Relaxed structures from a DFT study of a recoiling Si atom in Si3N4; β-Si3N4 structure, bonded to 4 N, 182-atom cell at 0 K, away from that neighbour, 68° from pointing at a bonded neighbour, 87° from the c axis, on a line that passes 1.4 Å from the N atom 4.8 Å ahead

They can include metastable forms, forms that only their symmetry keeps from distorting, and reference structures, such as a clean host or a free molecule. Many lattices were held, and may come from another functional. Learned potentials proposed many of the starting structures, and made any amorphous part.

A supercell after a recoil (104 N and 78 Si atoms), relaxed in r2SCAN:
182
Lattice="11.4032 6.5836 0 11.4032 -6.5836 2.9051 7.6021 0 -11.6204" pbc="T T T"
Si 9.895 1.217 -10.914
Si 12.877 1.569 -10.886
N 16.152 2.214 -10.919
Si 18.681 3.947 -10.886
N 20.258 4.673 -10.88
N 12.694 -0.142 -10.834
N 11.291 2.255 -10.834
N 18.914 -2.164 -9.508
Si 20.26 -1.12 -9.451
N 9.907 0.246 -9.46
N 13.77 2.116 -9.484
Si 15.415 2.744 -9.475
N 11.275 -2.151 -9.412
N 14.01 -2.134 -9.402
Si 9.697 -1.485 -9.434
Si 17.294 -1.513 -9.378
Si 12.65 -1.092 -9.364
N 17.513 0.238 -9.436
N 21.314 2.033 -9.446
Si 22.903 2.71 -9.426
N 15.136 4.445 -9.437
N 17.885 4.459 -9.434
Si 16.514 5.514 -9.435
N 16.492 -2.176 -8.147
Si 9.822 1.192 -8.065
Si 12.984 2.535 -8.083
Si 16.681 -4.985 -7.982
N 15.054 -4.432 -7.976
N 19.899 -4.406 -7.997
Si 14.975 -2.683 -8.004
Si 22.485 -2.602 -8.002
N 24.101 -1.971 -8.02
N 20.325 -0.16 -8.017
N 27.9 -0.161 -7.988
Si 25.094 1.151 -7.987
Si 20.463 1.546 -8.006
N 23.675 2.138 -7.983
N 16.139 2.226 -8.013
N 18.908 2.26 -8.04
Si 18.683 3.941 -7.981
N 20.251 4.734 -7.962
N 16.496 6.419 -7.966
Si 17.55 1.127 -7.931
N 11.302 2.223 -7.88
N 12.588 -0.241 -7.814
Si 19.048 -3.805 -6.559
Si 24.959 -1.507 -6.62
N 17.541 -4.665 -6.524
N 11.278 -2.293 -6.525
N 14.13 -2.306 -6.525
N 19.007 -2.209 -6.494
N 21.761 -2.02 -6.544
Si 9.739 -1.57 -6.526
Si 12.752 -1.42 -6.527
Si 20.152 -1.101 -6.549
N 24.996 0.182 -6.512
N 10.131 0.285 -6.526
N 17.52 0.326 -6.523
Si 11.953 0.776 -6.541
N 21.269 1.991 -6.535
N 13.671 2.159 -6.524
Si 22.867 2.583 -6.531
Si 15.468 2.687 -6.524
N 15.139 4.399 -6.512
N 17.877 4.443 -6.521
Si 13.587 5.055 -6.524
Si 16.514 5.492 -6.526
N 12.587 -0.231 -5.246
N 11.294 2.236 -5.17
Si 16.673 -4.987 -5.08
N 19.896 -4.402 -5.056
Si 22.342 -2.554 -5.09
N 24.158 -2.222 -5.088
N 8.842 -1.844 -5.091
N 5.077 -0.161 -5.065
N 20.307 -0.137 -5.078
Si 17.548 1.133 -5.121
Si 25.076 1.145 -5.077
Si 20.457 1.57 -5.067
N 23.667 2.137 -5.067
N 8.509 2.23 -5.079
Si 18.679 3.95 -5.061
Si 10.932 4.013 -5.09
N 15.04 -4.45 -5.037
Si 14.955 -2.694 -5.047
Si 9.834 1.196 -5.003
N 16.138 2.229 -5.032
N 18.901 2.27 -5.014
Si 12.981 2.531 -4.97
N 12.734 4.374 -5.046
N 16.475 -2.187 -4.917
N 11.268 -2.14 -3.654
N 13.993 -2.148 -3.653
Si 17.257 -1.508 -3.685
Si 12.645 -1.085 -3.695
N 17.543 -4.637 -3.604
Si 11.489 -3.859 -3.63
Si 19.064 -3.845 -3.641
N 18.892 -2.157 -3.554
N 21.665 -2.026 -3.63
Si 9.687 -1.483 -3.616
Si 5.102 -1.081 -3.602
Si 20.165 -1.044 -3.64
N 17.513 0.236 -3.613
N 24.972 0.157 -3.608
N 9.894 0.256 -3.607
N 6.111 1.996 -3.623
N 21.307 2.041 -3.619
N 13.769 2.123 -3.571
Si 7.672 2.729 -3.613
Si 15.411 2.747 -3.573
N 10.26 4.488 -3.624
N 15.123 4.454 -3.603
N 17.88 4.471 -3.607
Si 13.555 5.114 -3.541
Si 13.686 -5.382 -2.183
Si 16.667 -5.014 -2.177
N 12.293 -4.376 -2.182
N 15.068 -4.353 -2.193
Si 14.873 -2.602 -2.219
N 8.85 -1.901 -2.18
N 12.703 -0.139 -2.226
N 20.29 -0.135 -2.167
Si 9.92 1.213 -2.151
Si 17.544 1.174 -2.175
Si 5.273 1.564 -2.165
Si 12.889 1.567 -2.168
Si 20.483 1.594 -2.164
N 8.514 2.223 -2.184
N 11.3 2.265 -2.247
Si 11.076 3.975 -2.156
N 12.665 4.666 -2.152
Si 7.274 -2.622 -2.14
N 16.45 -1.908 -2.145
N 5.093 -0.156 -2.143
N 16.148 2.222 -2.134
N 18.894 2.254 -2.146
N 11.293 -2.139 -0.773
Si 12.675 -1.106 -0.753
N 13.637 -6.355 -0.744
N 9.919 -4.562 -0.716
Si 11.498 -3.852 -0.723
N 18.879 -2.151 -0.709
N 6.469 -2.117 -0.692
N 14.063 -2.139 -0.744
Si 9.699 -1.465 -0.722
Si 17.276 -1.464 -0.73
Si 5.08 -1.104 -0.677
Si 20.215 -1.071 -0.716
N 2.304 0.249 -0.734
N 9.918 0.262 -0.733
N 17.507 0.254 -0.703
N 6.12 2.004 -0.716
N 13.723 2.023 -0.728
Si 7.708 2.712 -0.726
Si 15.317 2.717 -0.696
N 15.096 4.438 -0.7
N 10.27 4.458 -0.721
Si 13.512 5.115 -0.692
Si 13.694 -5.379 0.725
N 12.31 -4.369 0.716
N 15.084 -4.355 0.722
Si 14.869 -2.629 0.708
N 16.464 -1.951 0.72
N 8.868 -1.886 0.696
N 12.72 -0.161 0.703
N 20.286 -0.153 0.732
Si 17.529 1.211 0.743
Si 12.893 1.557 0.729
Si 20.485 1.583 0.744
N 11.305 2.241 0.693
N 16.11 2.212 0.747
Si 7.297 -2.586 0.786
Si 9.947 1.166 0.751
N 18.895 2.263 0.758
Si 17.31 -1.493 2.145
N 9.949 -4.632 2.173
Si 11.495 -3.864 2.185
N 18.902 -2.162 2.177
N 14.085 -2.13 2.17
Si 20.268 -1.095 2.191
N 17.471 0.22 2.172
